Relaxed structures from a DFT study of the gas-phase addition MoO2Cl2 + H2 → MoH(O)(OH)Cl2

They can include metastable forms and fragments. Learned potentials proposed many of the starting structures.

A free molecule (2 Cl, 2 H, 1 Mo and 2 O atoms, singlet), relaxed in ωB97X-D3(BJ):
7
pbc="F F F"
Mo 0.279 -0.031 0.043
Cl 0.792 1.355 -1.691
Cl -0.002 -0.2 2.299
H 1.034 1.291 0.709
O -1.524 -0.187 -0.376
H -1.926 -0.975 -0.764
O 1.347 -1.253 -0.22
